Relaxed structures: Ag(111) on ZrO2(101) (tetragonal zirconia structure)

The metal film is strained to fit the substrate, and the learned potential PET-MAD placed it. DFT then relaxed the substrate's upper half and the film's two nearest planes, with the rest of the film rigid.

The substrate's slab alone (24 O and 12 Zr atoms), relaxed in r2SCAN+rVV10:
36
Lattice="0 -7.187 0 6.3211 -3.5935 0 0 0 28.5463" pbc="T T F"
O 5.3 -8.796 5.5
O 5.3 -5.202 5.5
O 1.806 -7.143 5.751
O 1.806 -3.549 5.751
Zr 0.832 -5.314 6.36
Zr 0.832 -1.721 6.36
Zr 4.074 -7.261 6.455
Zr 4.074 -3.667 6.455
O 3.239 -8.99 7.049
O 3.239 -5.397 7.049
O 5.955 -7.078 7.276
O 5.955 -3.484 7.276
O 1.065 -5.293 8.438
O 1.065 -1.7 8.438
O 3.822 -7.187 8.737
O 3.822 -3.594 8.737
Zr 6.129 -7.187 9.327
Zr 2.968 -5.39 9.327
Zr 6.129 -3.594 9.327
Zr 2.968 -1.797 9.327
O 5.238 -8.974 9.933
O 5.238 -5.381 9.94
O 1.703 -7.108 10.214
O 1.704 -3.514 10.212
O 3.123 -8.91 11.381
O 3.12 -5.315 11.381
O 5.863 -7.177 11.61
O 5.858 -3.581 11.612
Zr 5.001 -8.993 12.202
Zr 5.002 -5.402 12.196
Zr 1.924 -7.138 12.297
Zr 1.924 -3.546 12.297
O 0.961 -5.357 12.915
O 0.961 -1.762 12.911
O 3.795 -7.09 13.139
O 3.789 -3.498 13.145

The substrate's slab alone (24 O and 12 Zr atoms), relaxed in r2SCAN+rVV10:
36
Lattice="0 -7.187 0 6.3211 -3.5935 0 0 0 28.5463" pbc="T T F"
O 5.3 -8.796 5.5
O 5.3 -5.202 5.5
O 1.806 -7.143 5.751
O 1.806 -3.549 5.751
Zr 0.832 -5.314 6.36
Zr 0.832 -1.721 6.36
Zr 4.074 -7.261 6.455
Zr 4.074 -3.667 6.455
O 3.239 -8.99 7.049
O 3.239 -5.397 7.049
O 5.955 -7.078 7.276
O 5.955 -3.484 7.276
O 1.065 -5.293 8.438
O 1.065 -1.7 8.438
O 3.822 -7.187 8.737
O 3.822 -3.594 8.737
Zr 6.129 -7.187 9.327
Zr 2.968 -5.39 9.327
Zr 6.129 -3.594 9.327
Zr 2.968 -1.797 9.327
O 5.237 -8.98 9.935
O 5.237 -5.387 9.935
O 1.702 -7.09 10.213
O 1.702 -3.496 10.213
O 3.123 -8.877 11.379
O 3.123 -5.284 11.379
O 5.86 -7.188 11.605
O 5.86 -3.595 11.605
Zr 5.006 -9.043 12.194
Zr 5.006 -5.45 12.194
Zr 1.926 -7.122 12.296
Zr 1.926 -3.528 12.296
O 0.958 -5.35 12.909
O 0.958 -1.756 12.909
O 3.789 -7.02 13.143
O 3.789 -3.426 13.143

The strained film alone (28 Ag atoms), relaxed in r2SCAN+rVV10:
28
Lattice="0 -7.187 0 6.3211 -3.5935 0 0 0 28.5463" pbc="T T F"
Ag 5.373 -8.813 15.222
Ag 2.664 -8.3 15.222
Ag 4.47 -6.247 15.222
Ag 1.761 -5.733 15.222
Ag 6.276 -4.193 15.222
Ag 3.567 -3.68 15.222
Ag 0.858 -3.167 15.222
Ag 4.155 -7.809 17.685
Ag 1.446 -7.295 17.685
Ag 5.961 -5.755 17.685
Ag 3.252 -5.242 17.685
Ag 0.543 -4.729 17.685
Ag 5.058 -3.189 17.685
Ag 2.349 -2.675 17.685
Ag 5.63 -7.31 20.124
Ag 2.921 -6.796 20.124
Ag 0.212 -6.283 20.124
Ag 4.727 -4.743 20.124
Ag 2.018 -4.229 20.124
Ag 3.824 -2.176 20.124
Ag 1.115 -1.663 20.124
Ag 5.329 -8.85 22.477
Ag 2.62 -8.336 22.477
Ag 4.426 -6.283 22.477
Ag 1.717 -5.77 22.477
Ag 6.232 -4.229 22.477
Ag 3.523 -3.716 22.477
Ag 0.814 -3.203 22.477
